Relaxed structures from a DFT study of interstitial H near the interface of SiO2 on Si(110)

They can include metastable forms and reference structures, such as a clean host or a free molecule. Learned potentials proposed many of the starting structures, and made any amorphous part.

A periodic cell (H13O146Si304, charge -1), relaxed in HSE06:
463
Lattice="10.8886 11.5491 0 -10.8886 11.5491 0 -0.1241 0.8352 31.0585" pbc="T T T"
H -1.318 5.235 0.115
Si -2.605 5.97 0.461
Si 1.506 4.094 0.577
Si 1.518 15.632 0.565
Si 2.851 6.044 0.708
Si 1.409 7.885 0.723
Si -8.14 9.852 0.747
Si -9.364 11.852 0.655
Si 1.52 11.861 0.658
Si -2.963 13.691 0.662
Si 7.944 13.727 0.657
Si -2.935 17.625 0.666
Si 2.85 17.586 0.706
Si 1.439 19.446 0.705
Si -4.07 7.865 0.784
Si 2.714 9.85 0.764
Si -2.842 9.869 0.794
Si 8.057 9.93 0.828
Si -7.984 13.752 0.81
Si 2.921 13.752 0.81
Si 6.685 8.031 0.886
Si -4.253 11.73 0.853
Si 6.643 11.781 0.854
Si -4.211 15.67 0.883
Si 6.79 15.747 0.868
Si 0.019 0.299 2.517
Si -1.365 2.211 2.457
Si 0.005 4.158 2.479
Si 0.006 11.829 2.513
Si -1.383 13.737 2.461
Si 0.022 15.657 2.454
Si -1.368 17.586 2.468
Si -1.451 6.041 2.594
Si -0.036 7.92 2.607
Si -1.355 9.887 2.615
Si -0.011 19.51 2.57
Si -1.346 21.462 2.635
Si 4.066 6.036 2.721
Si -5.411 7.956 2.716
Si -6.835 9.837 2.706
Si 4.001 9.885 2.732
Si 4.108 17.591 2.697
Si 5.378 7.989 2.8
Si -5.531 11.785 2.784
Si 5.356 11.801 2.782
Si -6.821 13.743 2.817
Si 4.105 13.784 2.807
Si -5.488 15.666 2.81
Si 5.469 15.696 2.776
Si 1.289 4.119 4.487
Si -9.57 11.815 4.513
Si 1.307 11.832 4.512
Si -2.703 13.738 4.467
Si 8.195 13.754 4.463
Si 1.303 15.676 4.477
Si -2.698 17.59 4.471
Si 2.675 17.591 4.548
Si 1.313 19.507 4.536
Si 2.65 6.04 4.577
Si -2.684 6.056 4.592
Si -4.058 7.964 4.616
Si 1.304 7.968 4.551
Si 6.834 7.97 4.614
Si -8.222 9.879 4.578
Si -2.701 9.889 4.561
Si 2.642 9.896 4.612
Si 8.184 9.902 4.568
Si -4.06 11.808 4.592
Si 6.829 11.827 4.59
Si -8.246 13.752 4.637
Si 2.656 13.758 4.615
Si -4.047 15.668 4.616
Si 6.852 15.684 4.633
Si -1.376 2.192 6.424
Si -0.029 4.124 6.444
Si -1.38 13.743 6.424
Si -0.029 15.673 6.424
Si -1.382 17.597 6.431
Si -0.02 0.269 6.454
Si -1.376 6.049 6.518
Si 4.063 6.041 6.468
Si -5.464 7.972 6.495
Si -0.022 7.968 6.494
Si 5.428 7.968 6.502
Si -6.83 9.894 6.482
Si -1.372 9.894 6.492
Si 4.067 9.902 6.488
Si -5.458 11.819 6.487
Si -0.025 11.823 6.457
Si 5.432 11.828 6.487
Si -6.822 13.745 6.503
Si 4.061 13.751 6.501
Si -5.454 15.669 6.5
Si 5.434 15.667 6.501
Si 4.064 17.59 6.46
Si -0.024 19.515 6.472
Si -1.372 21.443 6.494
Si 1.347 4.12 8.364
Si -2.752 6.049 8.413
Si 2.71 6.045 8.392
Si -4.113 7.971 8.422
Si 1.357 7.974 8.401
Si 6.777 7.972 8.424
Si -8.182 9.897 8.408
Si -2.75 9.893 8.399
Si 2.715 9.898 8.416
Si 8.137 9.895 8.399
Si -9.54 11.822 8.379
Si -4.107 11.819 8.405
Si 1.349 11.821 8.38
Si 6.782 11.824 8.406
Si -8.18 13.746 8.413
Si -2.748 13.745 8.352
Si 2.702 13.747 8.409
Si 8.144 13.746 8.352
Si -4.105 15.67 8.413
Si 1.342 15.672 8.353
Si 6.782 15.669 8.418
Si -2.751 17.598 8.358
Si 2.709 17.594 8.381
Si 1.351 19.518 8.388
Si -1.381 2.197 10.27
Si -0.023 4.126 10.282
Si 4.065 6.049 10.314
Si -1.381 6.053 10.312
Si -5.466 7.974 10.346
Si -0.011 7.973 10.322
Si -6.828 9.895 10.338
Si -1.376 9.892 10.308
Si 4.065 9.897 10.346
Si -10.91 11.82 10.296
Si -5.468 11.819 10.322
Si -0.021 11.817 10.298
Si 5.421 11.822 10.324
Si -6.827 13.745 10.33
Si -1.381 13.744 10.27
Si 4.058 13.746 10.328
Si -5.468 15.671 10.328
Si -0.026 15.675 10.271
Si 5.419 15.67 10.33
Si -1.383 17.602 10.273
Si 4.064 17.598 10.307
Si -0.014 19.521 10.311
Si -1.376 21.443 10.307
Si 5.424 7.973 10.351
Si 1.334 4.131 12.205
Si -2.742 6.054 12.223
Si 2.7 6.052 12.225
Si -2.728 9.893 12.231
Si 8.16 9.895 12.23
Si -9.557 11.813 12.227
Si -4.097 11.808 12.226
Si 1.332 11.812 12.23
Si 6.792 11.811 12.229
Si -8.209 13.745 12.229
Si -2.746 13.742 12.19
Si 2.678 13.744 12.228
Si 8.141 13.744 12.187
Si -4.098 15.674 12.234
Si 1.332 15.68 12.197
Si 6.788 15.675 12.236
Si -2.741 17.603 12.197
Si 2.699 17.601 12.219
Si 1.338 19.524 12.248
Si -4.101 7.983 12.27
Si 1.34 7.976 12.257
Si 6.789 7.983 12.274
Si -8.19 9.898 12.262
Si 2.702 9.898 12.27
Si -1.364 2.192 14.078
Si -0.026 4.125 14.121
Si -1.387 6.06 14.131
Si 4.084 6.069 14.126
Si -5.47 11.82 14.135
Si 5.42 11.82 14.14
Si -6.818 13.731 14.115
Si -1.366 13.739 14.086
Si 4.069 13.73 14.116
Si -5.479 15.662 14.14
Si -0.028 15.672 14.114
Si 5.407 15.661 14.141
Si -1.388 17.609 14.111
Si 4.082 17.617 14.122
Si -0.024 23.364 14.15
Si -5.473 7.994 14.196
Si -0.019 7.975 14.188
Si 5.419 7.993 14.205
Si -6.851 9.902 14.21
Si -1.389 9.888 14.165
Si 4.04 9.902 14.219
Si -0.023 11.813 14.155
Si -0.02 19.524 14.179
Si -1.389 21.438 14.163
Si 1.462 4.106 15.946
Si 1.46 15.653 15.939
Si -2.821 6.053 15.986
Si 2.715 6.067 16.02
Si -2.815 9.904 16.042
Si 8.074 9.902 16.041
Si -4.104 11.854 16.039
Si 6.787 11.853 16.044
Si -2.679 13.749 16.012
Si 8.211 13.748 16
Si -4.101 15.642 16.037
Si 6.787 15.64 16.037
Si -2.818 17.602 15.972
Si 2.711 17.614 16.014
Si -9.564 11.849 16.084
Si 1.326 11.847 16.091
Si -8.118 13.714 16.052
Si 2.771 13.712 16.053
Si 1.296 19.516 16.144
Si -4.19 7.988 16.178
Si 1.297 7.966 16.152
Si 6.701 7.985 16.191
Si -8.226 9.9 16.154
Si 2.667 9.897 16.166
Si 0.174 4.193 17.843
Si -1.393 5.934 17.801
Si 0.174 15.743 17.837
Si -1.389 17.485 17.787
Si -1.251 2.327 17.892
Si -1.478 9.968 17.945
Si -1.252 13.88 17.908
Si 4.028 17.525 17.947
Si -1.477 21.515 17.943
Si 4.031 5.977 17.954
Si -0.221 7.963 17.993
Si -5.434 11.799 17.977
Si -0.048 11.823 18.021
Si 5.459 11.794 17.985
Si -6.765 13.732 17.988
Si 4.125 13.728 17.991
Si -5.427 15.656 17.989
Si 5.459 15.654 17.987
Si -0.219 19.511 17.988
Si -0.049 23.37 18.013
Si -5.628 7.945 18.129
Si -6.911 9.985 18.137
Si 3.984 9.98 18.15
Si 5.272 7.938 18.159
O -2.292 5.495 19.119
O -2.287 14.311 19.119
O 8.576 14.293 19.083
O -2.298 17.058 19.102
H -7.663 13.739 19.18
H 3.225 13.737 19.181
O 0.991 4.336 19.282
O 3.097 5.917 19.303
O -2.354 10.11 19.339
O 8.537 10.106 19.339
O -4.463 11.715 19.302
O 6.418 11.693 19.319
O 0.995 15.887 19.274
O 3.103 17.464 19.302
O -10.036 11.615 19.375
O 0.855 11.616 19.382
O -4.511 15.673 19.368
O 6.371 15.676 19.368
O -7.766 10.306 19.523
O 3.129 10.313 19.533
O -4.832 7.686 19.562
O 6.059 7.666 19.599
Si -2.933 4.116 19.681
Si -2.929 15.686 19.69
Si 1.897 5.328 20.195
Si 7.426 10.844 20.245
Si -3.467 10.858 20.234
Si 1.901 16.873 20.191
Si 0.282 7.929 20.272
Si -9.132 10.669 20.331
Si 1.761 10.674 20.34
Si 0.281 19.47 20.269
O 1.067 9.271 20.722
O 1.059 20.818 20.716
O 1.038 6.572 20.757
O 1.043 18.117 20.755
H -1.035 7.959 20.93
H -1.035 19.488 20.932
Si -4.797 8.195 21.088
Si 6.1 8.181 21.125
O -4.249 9.715 21.063
O 6.666 9.693 21.086
O -2.583 4.061 21.23
O -2.596 15.678 21.244
O -2.82 11.897 21.288
O 8.069 11.888 21.295
O 2.479 16.059 21.446
O 2.481 4.522 21.452
O -8.967 11.46 21.718
O 1.925 11.464 21.728
O -6.265 8.221 21.781
O 4.626 8.23 21.806
O -3.898 7.211 22.02
O -3.917 18.752 22.095
O -7.844 13.651 22.33
O -5.962 15.501 22.342
O 4.927 15.505 22.334
O 3.052 13.649 22.354
Si -7.559 15.228 22.507
Si 3.333 15.23 22.51
Si -2.166 4.581 22.679
O -1.701 6.14 22.69
Si -2.177 16.142 22.711
Si -3.204 12.368 22.787
Si 7.681 12.371 22.788
O -4.298 13.546 22.798
O 6.581 13.544 22.791
O -1.718 17.7 22.795
Si -8.841 12.527 22.922
Si 2.052 12.526 22.937
O -0.94 3.712 23.241
Si -2.766 7.261 23.192
O -0.952 15.252 23.24
Si -2.8 18.807 23.287
O 0.674 1.676 23.414
Si -6.438 8.337 23.389
Si 4.441 8.341 23.411
O -2.458 8.853 23.389
O 0.678 13.228 23.426
Si -4.827 14.953 23.372
Si 6.067 14.959 23.36
O -3.537 4.376 23.535
O -3.88 11.134 23.542
O -2.478 20.398 23.451
O 7.006 11.144 23.558
O -1.878 12.809 23.566
O 9.005 12.823 23.563
O -3.548 15.925 23.564
O -7.644 9.317 23.768
O 3.218 9.304 23.779
Si -0.704 2.285 23.969
O 2.918 4.032 24.039
O 4.079 6.874 24.009
O -5.04 8.878 24.011
Si -0.706 13.829 23.973
O 2.927 15.599 24.04
O 4.076 18.423 23.987
O 5.826 8.901 24.052
Si -3.642 9.683 24.166
Si 7.229 9.701 24.2
O -8.216 11.795 24.224
O 2.668 11.786 24.24
O 0.796 10.073 24.634
O 0.812 21.612 24.609
O -3.023 6.807 24.732
H 0.376 9.217 24.714
H 0.409 20.746 24.655
Si -8.483 10.288 24.755
Si 2.391 10.279 24.771
O -5.561 14.83 24.817
O 5.338 14.842 24.809
O -3.06 18.381 24.847
Si -7.014 15.337 25.333
Si 3.889 15.357 25.331
Si 3.562 6.693 25.538
Si 3.577 18.257 25.524
O -0.789 2.529 25.573
O 1.959 6.949 25.64
O -0.793 14.081 25.577
O 1.972 18.493 25.64
O -3.265 9.904 25.717
O 7.612 9.931 25.749
O -0.617 18.7 25.949
Si -2.117 6.466 26.031
O -0.639 7.168 25.972
O -1.813 4.881 26.113
O 3.961 5.223 26.081
O -1.83 16.425 26.147
O 3.988 16.793 26.074
Si -2.093 18.018 26.1
H -4.194 12.231 26.228
O -6.565 7.868 26.34
O 2.886 10.042 26.298
O -7.999 10.072 26.287
H 6.669 12.247 26.291
O -7.631 14.208 26.289
O 3.261 14.241 26.295
O 4.324 7.828 26.382
Si 0.781 7.034 26.748
Si 0.794 18.58 26.741
Si -1.426 3.446 26.75
Si -4.084 10.869 26.75
Si 6.785 10.877 26.789
Si -1.429 14.983 26.762
O -5.54 10.245 26.956
O 5.335 10.233 26.97
Si -6.812 9.29 27.067
Si 4.074 9.266 27.08
O -2.963 7.029 27.266
O -2.754 14.347 27.449
O 8.132 14.376 27.442
O -2.781 18.579 27.444
O -9.501 12.841 27.608
O 1.411 12.848 27.61
O 0.876 5.764 27.705
O 1.028 8.303 27.701
Si -8.226 13.818 27.729
Si 2.675 13.839 27.735
O 0.871 17.316 27.71
O 1.016 19.857 27.689
O -0.389 3.584 27.985
O -0.394 15.132 27.997
O -3.358 10.884 28.188
O 7.509 10.864 28.228
O -0.982 12.029 28.382
O 9.888 12.016 28.395
O 2.198 3.631 28.467
O -1.165 9.438 28.503
O 2.192 15.189 28.488
O -1.182 20.968 28.533
Si 0.814 4.45 28.616
O -7.041 8.92 28.626
O 3.866 8.896 28.642
O -7.126 13.042 28.625
O 3.789 13.071 28.618
Si 0.806 16.005 28.624
O -3.444 4.996 28.746
Si -3.631 6.591 28.666
O -5.204 6.993 28.708
O -3.513 16.499 28.735
Si -10.323 12.108 28.787
Si 0.581 12.114 28.784
Si -3.433 14.904 28.814
Si 7.472 14.949 28.812
Si -3.49 18.094 28.808
Si 0.384 9.181 28.879
O 1.151 10.607 28.946
Si -1.931 10.809 28.891
Si 8.947 10.797 28.911
O -4.952 14.392 28.903
O 5.941 14.458 28.896
O -5 18.674 28.887
Si 0.38 20.722 28.878
O 1.135 22.151 28.944
Si -6.185 7.927 29.597
Si 4.749 7.988 29.657
Si -6.089 13.608 29.726
Si 4.823 13.649 29.717
O -2.875 7.301 29.878
O -2.58 14.474 30.131
O 8.313 14.47 30.121
O -2.616 18.53 30.112
O 0.608 4.818 30.169
O -10.179 12.857 30.214
O 0.721 12.869 30.21
O 0.573 16.385 30.176
O 0.49 8.515 30.341
O 0.503 20.049 30.336
O 3.655 18.539 30.403
O 3.742 7.007 30.458
O -2.053 10.898 30.489
O 8.831 10.866 30.512
O -5.323 8.818 30.622
O -5.379 12.442 30.583
O 5.541 12.48 30.568
O 5.517 8.979 30.669
H -7.334 10.669 30.653
H 3.536 10.68 30.683
O -6.908 14.58 30.723
O 3.988 14.598 30.721
H -5.299 16.565 30.814
H 5.662 16.594 30.827
